Relaxed structures: AgMg(110) on LaScO3(100) (orthorhombic perovskite structure)

The metal film is strained to fit the substrate, and the learned potential PET-MAD placed it. DFT then relaxed the substrate's upper half and the film's two nearest planes, with the rest of the film rigid.

The strained film alone (12 Ag and 12 Mg atoms), relaxed in r2SCAN+rVV10:
24
Lattice="0 5.6646 0 -8.0714 0 0 0 0 30.4617" pbc="T T F"
Mg -2.126 0.694 17.883
Mg -7.528 2.624 17.883
Mg -4.815 4.461 17.883
Ag -4.853 1.619 18.108
Ag -2.146 3.524 18.103
Ag -7.471 5.47 18.104
Ag -0.787 1.663 20.285
Mg -3.486 2.598 20.341
Ag -6.173 3.544 20.284
Mg -0.794 4.492 20.331
Ag -3.485 5.427 20.279
Mg -6.175 0.71 20.361
Mg -2.142 0.711 22.644
Ag -4.832 1.655 22.644
Mg -7.523 2.599 22.644
Ag -2.142 3.544 22.644
Mg -4.832 4.488 22.644
Ag -7.523 5.432 22.644
Mg -6.178 0.711 24.968
Ag -0.797 1.655 24.968
Mg -3.487 2.599 24.968
Ag -6.178 3.544 24.968
Mg -0.797 4.488 24.968
Ag -3.487 5.432 24.968

The substrate's slab alone (8 La, 24 O and 8 Sc atoms), relaxed in r2SCAN+rVV10:
40
Lattice="0 5.6646 0 -8.0714 0 0 0 0 30.4617" pbc="T T F"
O -7.952 0.891 5.5
O -4.155 0.891 5.501
O -6.054 3.338 6.114
La -2.018 0.109 6.211
Sc -7.97 2.668 6.434
Sc -4.138 2.668 6.433
O -2.018 2.457 6.499
La -6.055 5.635 6.536
O -3.653 4.466 7.526
O -0.382 4.466 7.526
O -7.659 1.718 8.153
O -4.447 1.719 8.154
La -2.019 2.933 8.971
O -6.054 5.099 9.076
Sc -8.049 5.636 9.234
Sc -4.059 5.636 9.233
O -2.018 0.529 9.326
La -6.054 2.774 9.602
O -3.618 3.99 10.446
O -0.418 3.99 10.446
O -7.654 1.158 10.974
O -4.453 1.158 10.974
La -2.019 5.606 11.819
O -6.054 3.361 12.096
Sc -4.013 2.803 12.186
Sc -0.024 2.803 12.186
O -2.019 2.267 12.344
La -6.053 0.102 12.449
O -0.414 4.549 13.267
O -3.626 4.551 13.266
O -7.69 1.632 13.892
O -4.419 1.633 13.892
La -2.018 2.802 14.883
O -6.054 5.29 14.921
Sc -3.935 5.5 14.986
Sc -0.102 5.5 14.986
La -6.054 2.941 15.206
O -2.018 0.505 15.306
O -3.917 3.723 15.918
O -0.119 3.723 15.919

The strained film alone (12 Ag and 12 Mg atoms), relaxed in r2SCAN+rVV10:
24
Lattice="0 5.6646 0 -8.0714 0 0 0 0 30.4617" pbc="T T F"
Mg -2.759 0.358 17.71
Mg -0.068 2.246 17.71
Mg -5.449 4.134 17.71
Ag -5.448 1.302 17.964
Ag -2.757 3.19 17.964
Ag -0.067 5.078 17.964
Ag -1.417 1.301 20.086
Ag -6.798 3.19 20.086
Ag -4.108 5.078 20.086
Mg -6.796 0.358 20.202
Mg -4.106 2.246 20.202
Mg -1.416 4.134 20.202
Mg -2.763 0.357 22.484
Ag -5.454 1.301 22.484
Mg -0.073 2.245 22.484
Ag -2.763 3.189 22.484
Mg -5.453 4.133 22.484
Ag -0.073 5.077 22.484
Mg -6.799 0.357 24.809
Ag -1.418 1.301 24.809
Mg -4.108 2.245 24.809
Ag -6.799 3.189 24.809
Mg -1.418 4.133 24.809
Ag -4.108 5.077 24.809
